Relaxed structures: P4/mbm Nb3B2(100) on Pm-3m LaMg(100)

4 cells of Nb3B2(100) on 5 of LaMg(100), with [012] along [012]; the film is strained by +1.2% and −4.7% in the plane and +1.3% along its normal. The learned potential PET-MAD placed the film on the substrate, for up to three pairs of terminations. DFT then relaxed up to 6 Å on each side of the interface, with the rest of the substrate held and the rest of the film rigid, and the same atoms of each slab alone.

The interface (32 B, 15 La, 15 Mg and 48 Nb atoms), relaxed in r2SCAN+rVV10:
110
Lattice="3.9634 7.9269 0 -7.9269 3.9634 0 0 0 36" pbc="T T F"
Mg -1.98 1.974 6.543
Mg -5.943 5.938 6.543
Mg -1.979 5.938 6.543
Mg 1.984 5.938 6.543
Mg -1.979 9.901 6.543
La -3.963 3.959 8.517
La 0 3.959 8.517
La -3.963 7.923 8.517
La 0 7.923 8.517
La -3.963 11.886 8.517
Mg -1.979 1.979 10.501
Mg -5.943 5.942 10.501
Mg -1.979 5.942 10.501
Mg 1.984 5.942 10.501
Mg -1.979 9.906 10.501
La -4.004 7.933 12.336
La 3.723 7.93 12.333
La -3.613 3.854 12.481
La -0.049 4.043 12.647
La 0.228 7.841 12.72
Mg -5.885 5.615 13.783
Mg -2.032 10.102 13.78
La -2.88 6.845 15.07
Mg -4.628 9.751 15.267
Mg -1.18 0.843 15.49
Mg -2.176 3.638 15.61
La 1.216 3.217 16.629
La 0.182 6.135 16.641
La -5.846 4.106 16.708
La -0.682 9.193 16.695
Nb -4.186 8.038 18.147
Nb -2.195 2.051 18.204
Nb -3.202 5.045 18.154
Nb 2.741 7.015 18.161
B -4.276 3.035 18.696
B 1.652 5.011 18.675
B -5.271 6.005 18.662
B 0.676 7.963 18.685
Nb 0.265 1.246 19.108
Nb -0.72 4.214 19.104
Nb -1.706 7.186 19.089
Nb -2.693 10.154 19.127
B -3.05 3.447 19.904
B -4.044 6.414 19.881
B 1.898 8.377 19.912
B -5.038 9.378 19.894
Nb 1.648 3.352 20.323
Nb -5.293 4.348 20.33
Nb 0.653 6.318 20.33
Nb -0.331 9.295 20.338
Nb -1.296 2.369 21.189
Nb -2.287 5.345 21.183
Nb 3.66 7.323 21.192
Nb -3.275 8.316 21.181
B -0.115 4.415 21.648
B -7.048 5.407 21.649
B -1.103 7.388 21.648
B -2.092 10.362 21.651
Nb -3.689 3.225 22.329
Nb 2.257 5.203 22.326
Nb -4.682 6.197 22.327
Nb 1.266 8.175 22.332
B -0.361 1.03 22.976
B -1.352 4.004 22.973
B -2.343 6.976 22.973
B -3.333 9.946 22.974
Nb 0.845 3.084 23.445
Nb -6.092 4.075 23.445
Nb -0.146 6.057 23.445
Nb -1.137 9.029 23.445
Nb -2.126 2.092 24.334
Nb -3.117 5.064 24.334
Nb 2.828 7.046 24.334
Nb -4.108 8.037 24.334
B -4.312 3.016 24.795
B 1.633 4.998 24.795
B -5.303 5.989 24.795
B 0.642 7.971 24.795
Nb 0.284 1.245 25.438
Nb -0.707 4.218 25.438
Nb -1.698 7.19 25.438
Nb -2.689 10.163 25.438
B -3.066 3.432 26.111
B -4.057 6.404 26.111
B 1.888 8.386 26.111
B -5.048 9.377 26.111
Nb -5.231 4.361 26.563
Nb 0.714 6.342 26.563
Nb -6.222 7.333 26.563
Nb -0.277 9.315 26.563
Nb -1.282 2.374 27.415
Nb -2.273 5.347 27.415
Nb -3.264 8.319 27.415
Nb -4.254 11.292 27.415
B -0.011 4.449 27.843
B -6.947 5.44 27.843
B -1.002 7.421 27.843
B -1.993 10.394 27.843
Nb -3.668 3.23 28.706
Nb 2.277 5.212 28.706
Nb -4.659 6.202 28.706
Nb 1.286 8.184 28.706
B -0.252 1.067 29.033
B -1.243 4.039 29.033
B -2.234 7.012 29.033
B -3.225 9.985 29.033
Nb 0.692 3.032 29.55
Nb -6.244 4.023 29.55
Nb -0.299 6.004 29.55
Nb -1.29 8.977 29.55

The strained slab of P4/mbm Nb3B2(100) alone (32 B and 48 Nb atoms), relaxed in r2SCAN+rVV10:
80
Lattice="3.9634 7.9269 0 -7.9269 3.9634 0 0 0 25.6" pbc="T T F"
Nb -2.263 2.043 7.131
Nb -3.254 5.015 7.131
Nb 2.691 6.997 7.131
Nb -4.245 7.988 7.131
B -4.206 3.046 7.629
B 1.739 5.028 7.629
B -5.197 6.019 7.629
B 0.748 8.001 7.629
Nb 0.316 1.251 7.984
Nb -0.675 4.223 7.984
Nb -1.666 7.196 7.984
Nb -2.657 10.169 7.984
B -2.984 3.454 8.844
B -3.975 6.426 8.844
B 1.97 8.408 8.844
B -4.966 9.399 8.844
Nb 1.658 3.35 9.239
Nb -5.278 4.34 9.239
Nb 0.667 6.322 9.239
Nb -0.324 9.295 9.239
Nb -1.273 2.373 10.098
Nb -2.263 5.345 10.098
Nb -3.254 8.318 10.098
Nb -4.245 11.29 10.098
B -0.101 4.415 10.554
B -7.038 5.405 10.554
B -1.092 7.387 10.554
B -2.083 10.36 10.554
Nb -3.693 3.217 11.241
Nb 2.252 5.199 11.241
Nb -4.684 6.19 11.241
Nb 1.261 8.171 11.241
B -0.361 1.025 11.886
B -1.351 3.998 11.886
B -2.342 6.97 11.886
B -3.333 9.943 11.886
Nb 0.843 3.078 12.357
Nb -6.094 4.069 12.357
Nb -0.148 6.051 12.357
Nb -1.139 9.024 12.357
Nb -2.128 2.086 13.246
Nb -3.119 5.059 13.246
Nb 2.826 7.04 13.246
Nb -4.11 8.031 13.246
B -4.314 3.01 13.707
B 1.631 4.992 13.707
B -5.305 5.983 13.707
B 0.64 7.965 13.707
Nb 0.282 1.239 14.35
Nb -0.709 4.212 14.35
Nb -1.7 7.184 14.35
Nb -2.691 10.157 14.35
B -3.068 3.426 15.023
B -4.059 6.399 15.023
B 1.886 8.38 15.023
B -5.05 9.371 15.023
Nb -5.233 4.355 15.475
Nb 0.712 6.336 15.475
Nb -6.224 7.327 15.475
Nb -0.279 9.309 15.475
Nb -1.284 2.368 16.327
Nb -2.275 5.341 16.327
Nb -3.266 8.313 16.327
Nb -4.256 11.286 16.327
B -0.013 4.443 16.755
B -6.949 5.434 16.755
B -1.004 7.415 16.755
B -1.995 10.388 16.755
Nb -3.67 3.224 17.618
Nb 2.275 5.206 17.618
Nb -4.661 6.197 17.618
Nb 1.284 8.178 17.618
B -0.254 1.061 17.945
B -1.245 4.034 17.945
B -2.236 7.006 17.945
B -3.227 9.979 17.945
Nb 0.69 3.026 18.462
Nb -6.246 4.017 18.462
Nb -0.301 5.998 18.462
Nb -1.292 8.971 18.462

The interface (32 B, 15 La, 15 Mg and 48 Nb atoms), relaxed in r2SCAN+rVV10:
110
Lattice="3.9634 7.9269 0 -7.9269 3.9634 0 0 0 35.84" pbc="T T F"
La -3.967 3.962 6.726
La -0.004 3.962 6.726
La -3.967 7.925 6.726
La -0.004 7.925 6.726
La 3.96 7.925 6.726
Mg -1.983 1.981 8.57
Mg -5.947 5.944 8.57
Mg -1.983 5.944 8.57
Mg 1.98 5.944 8.57
Mg -1.983 9.908 8.57
La -3.968 3.964 10.538
La -0.005 3.964 10.538
La -3.968 7.928 10.538
La -0.005 7.928 10.538
La 3.959 7.928 10.538
Mg -5.948 6.118 12.361
Mg -1.969 9.844 12.373
Mg -1.881 5.703 12.642
Mg -2.02 2.276 12.69
Mg 1.878 5.717 12.668
La -7.768 4.032 13.719
La -0.198 8.018 14.303
La -4.061 7.504 14.656
La -4.028 4.12 14.883
Mg 2.525 6.35 15.668
Mg -1.934 1.503 15.791
La 0.058 3.914 15.963
Mg -2.431 9.654 16.661
Mg -7.252 4.675 16.822
Mg -1.682 6.556 16.814
Nb -3.801 2.52 17.834
Nb -4.739 5.564 17.84
Nb 1.056 7.468 17.822
Nb 2.177 4.522 17.873
B 1.056 2.527 18.302
B -5.843 3.51 18.295
B 0.022 5.459 18.297
B -0.959 8.451 18.301
Nb -1.328 1.715 18.74
Nb -2.321 4.631 18.751
Nb -3.36 7.669 18.809
Nb -4.355 10.646 18.765
B -4.66 3.912 19.547
B 1.239 5.874 19.557
B -5.674 6.864 19.571
B 0.274 8.857 19.553
Nb 0.022 3.815 19.97
Nb -6.91 4.803 19.955
Nb -0.988 6.784 19.973
Nb -1.97 9.765 19.951
Nb -2.925 2.829 20.843
Nb 2.02 7.786 20.839
Nb -3.911 5.805 20.851
Nb -4.912 8.781 20.856
B -0.75 1.902 21.288
B -1.744 4.877 21.29
B -2.735 7.856 21.303
B -3.722 10.826 21.292
Nb -5.327 3.681 21.973
Nb 0.615 5.663 21.977
Nb -6.318 6.652 21.982
Nb -0.375 8.639 21.974
B -1.998 1.489 22.626
B -2.989 4.46 22.626
B 2.955 6.449 22.629
B -3.982 7.435 22.632
Nb 0.199 0.572 23.095
Nb -0.792 3.544 23.095
Nb -1.783 6.517 23.095
Nb -2.774 9.489 23.095
Nb -3.763 2.552 23.984
Nb 2.182 4.534 23.984
Nb -4.754 5.525 23.984
Nb 1.192 7.506 23.984
B 0.987 2.486 24.445
B -5.949 3.477 24.445
B -0.004 5.458 24.445
B -0.994 8.431 24.445
Nb -1.353 1.705 25.087
Nb -2.344 4.678 25.087
Nb -3.335 7.651 25.087
Nb -4.325 10.623 25.087
B -4.703 3.892 25.761
B 1.242 5.874 25.761
B -5.694 6.865 25.761
B 0.251 8.846 25.761
Nb 0.068 3.83 26.212
Nb -6.868 4.821 26.212
Nb -0.923 6.803 26.212
Nb -1.914 9.775 26.212
Nb -2.919 2.834 27.065
Nb -3.91 5.807 27.065
Nb 2.036 7.788 27.065
Nb -4.9 8.779 27.065
B -0.657 1.936 27.492
B -1.648 4.909 27.492
B -2.639 7.881 27.492
B -3.63 10.854 27.492
Nb -5.305 3.69 28.356
Nb 0.64 5.672 28.356
Nb -6.296 6.663 28.356
Nb -0.35 8.644 28.356
B -1.889 1.527 28.683
B -2.88 4.5 28.683
B 3.065 6.481 28.683
B -3.871 7.472 28.683
Nb 0.046 0.519 29.2
Nb -0.945 3.492 29.2
Nb -1.936 6.464 29.2
Nb -2.926 9.437 29.2

The interface (32 B, 15 La, 15 Mg and 48 Nb atoms), relaxed in r2SCAN+rVV10:
110
Lattice="3.9634 7.9269 0 -7.9269 3.9634 0 0 0 35.84" pbc="T T F"
La -3.967 3.962 6.739
La -0.004 3.962 6.739
La -3.967 7.925 6.739
La -0.004 7.925 6.739
La 3.96 7.925 6.739
Mg -1.983 1.981 8.583
Mg -5.947 5.944 8.583
Mg -1.983 5.944 8.583
Mg 1.98 5.944 8.583
Mg -1.983 9.908 8.583
La -3.968 3.964 10.552
La -0.005 3.964 10.552
La -3.968 7.928 10.552
La -0.005 7.928 10.552
La 3.959 7.928 10.552
Mg -1.819 10.159 12.428
Mg -2.076 5.646 12.632
Mg -2.114 1.921 12.686
Mg -5.824 5.745 12.693
Mg 1.89 6.165 12.691
La -3.674 8.081 13.722
La -0.023 3.879 14.339
La -7.87 3.937 15.036
La -4.301 3.515 15.091
La 0.045 8.037 15.161
Mg -5.345 6.465 15.86
Mg 2.028 5.566 15.975
Mg -2.394 5.747 16.342
Mg -1.665 2.513 16.583
Mg -3.362 8.663 16.724
B -4.844 4.869 17.647
B 0.116 9.841 17.628
B 1.084 6.876 17.692
B -5.838 7.868 17.696
Nb 0.857 1.789 18.004
Nb -0.079 4.807 17.956
Nb -2.067 10.8 18.019
Nb -1.029 7.791 18.082
Nb -3.014 3.842 18.781
Nb -4.019 6.786 18.805
Nb 1.961 8.752 18.804
Nb -4.989 9.825 18.814
B -0.85 2.905 19.301
B -1.825 5.878 19.317
B -2.827 8.858 19.305
B -7.764 3.904 19.36
Nb 1.456 3.678 19.956
Nb -5.458 4.678 19.971
Nb 0.488 6.643 19.981
Nb -0.511 9.633 19.957
B -2.128 2.475 20.567
B -3.109 5.451 20.581
B 2.842 7.443 20.611
B -4.112 8.426 20.577
Nb 0.052 1.56 21.101
Nb -0.944 4.522 21.091
Nb -1.933 7.498 21.096
Nb -2.917 10.473 21.103
Nb -3.891 3.542 21.948
Nb -4.887 6.516 21.95
Nb 2.053 5.523 21.951
Nb 1.062 8.5 21.951
B 0.844 3.471 22.427
B -6.091 4.461 22.43
B -0.149 6.441 22.429
B -1.137 9.413 22.425
Nb -1.508 2.685 23.096
Nb -2.499 5.658 23.096
Nb 3.446 7.64 23.096
Nb -3.49 8.63 23.096
B -4.851 4.878 23.755
B 1.095 6.859 23.755
B -5.841 7.85 23.755
B 0.104 9.832 23.755
Nb 0.895 1.835 24.202
Nb -0.096 4.807 24.202
Nb -1.087 7.78 24.202
Nb -2.077 10.752 24.202
Nb -3.07 3.816 25.096
Nb 2.875 5.797 25.096
Nb -4.061 6.788 25.096
Nb 1.884 8.77 25.096
B -0.897 2.889 25.533
B -1.887 5.862 25.533
B -2.878 8.835 25.533
B -3.869 11.807 25.533
Nb 1.471 3.678 26.22
Nb -5.465 4.669 26.22
Nb 0.48 6.651 26.22
Nb -0.511 9.623 26.22
B -2.181 2.46 26.922
B -3.172 5.433 26.922
B 2.774 7.415 26.922
B -4.162 8.405 26.922
Nb -0.005 1.535 27.305
Nb -0.995 4.507 27.305
Nb -1.986 7.48 27.305
Nb -2.977 10.453 27.305
Nb -3.961 3.518 28.212
Nb 1.985 5.5 28.212
Nb -4.951 6.491 28.212
Nb 0.994 8.473 28.212
B 0.745 3.439 28.473
B -6.191 4.43 28.473
B -0.246 6.412 28.473
B -1.236 9.384 28.473
Nb -1.347 2.733 29.309
Nb -2.338 5.706 29.309
Nb 3.607 7.687 29.309
Nb -3.329 8.678 29.309

The strained slab of P4/mbm Nb3B2(100) alone (32 B and 48 Nb atoms), relaxed in r2SCAN+rVV10:
80
Lattice="3.9634 7.9269 0 -7.9269 3.9634 0 0 0 25.6" pbc="T T F"
B -3.875 1.942 7.003
B -4.866 4.915 7.004
B 1.08 6.897 7.004
B -5.856 7.888 7.004
Nb 0.004 4.887 7.247
Nb -6.932 5.878 7.247
Nb -0.986 7.86 7.247
Nb -1.977 10.832 7.247
Nb -3.01 3.882 8
Nb -4.001 6.855 7.999
Nb 1.944 8.837 8
Nb -4.992 9.828 7.999
B -0.825 2.959 8.547
B -7.761 3.95 8.547
B -1.816 5.931 8.547
B -2.807 8.904 8.547
Nb 1.461 3.721 9.235
Nb -5.475 4.712 9.235
Nb 0.471 6.694 9.235
Nb -0.52 9.666 9.235
B -2.133 2.523 9.806
B -3.123 5.496 9.806
B 2.822 7.478 9.806
B -4.114 8.468 9.806
Nb 0.026 1.591 10.34
Nb -0.965 4.564 10.34
Nb -1.956 7.536 10.34
Nb -2.946 10.509 10.34
Nb -3.894 3.588 11.191
Nb 2.051 5.569 11.191
Nb -4.885 6.56 11.191
Nb 1.06 8.542 11.191
B 0.832 3.511 11.675
B -6.104 4.502 11.675
B -0.159 6.484 11.675
B -1.15 9.456 11.675
Nb -1.516 2.728 12.343
Nb -2.507 5.7 12.343
Nb 3.438 7.682 12.343
Nb -3.498 8.673 12.343
B -3.868 1.948 13.002
B -4.859 4.92 13.002
B 1.087 6.902 13.002
B -5.849 7.893 13.002
Nb 0.887 1.877 13.449
Nb -0.104 4.85 13.449
Nb -1.094 7.823 13.449
Nb -2.085 10.795 13.449
Nb -3.078 3.858 14.343
Nb 2.867 5.84 14.343
Nb -4.069 6.831 14.343
Nb 1.876 8.812 14.343
B -0.904 2.932 14.78
B -7.84 3.923 14.78
B -1.895 5.904 14.78
B -2.886 8.877 14.78
Nb 1.463 3.721 15.467
Nb -5.473 4.711 15.467
Nb 0.472 6.693 15.467
Nb -0.519 9.666 15.467
B -2.189 2.503 16.169
B -3.179 5.476 16.169
B 2.766 7.457 16.169
B -4.17 8.448 16.169
Nb -0.012 1.577 16.552
Nb -1.003 4.55 16.552
Nb -1.994 7.523 16.552
Nb -2.985 10.495 16.552
Nb -3.968 3.561 17.459
Nb 1.977 5.543 17.459
Nb -4.959 6.534 17.459
Nb 0.986 8.515 17.459
B 0.737 3.482 17.72
B -6.199 4.473 17.72
B -0.253 6.454 17.72
B -1.244 9.427 17.72
Nb -1.355 2.776 18.556
Nb -2.346 5.748 18.556
Nb 3.599 7.73 18.556
Nb -3.337 8.721 18.556
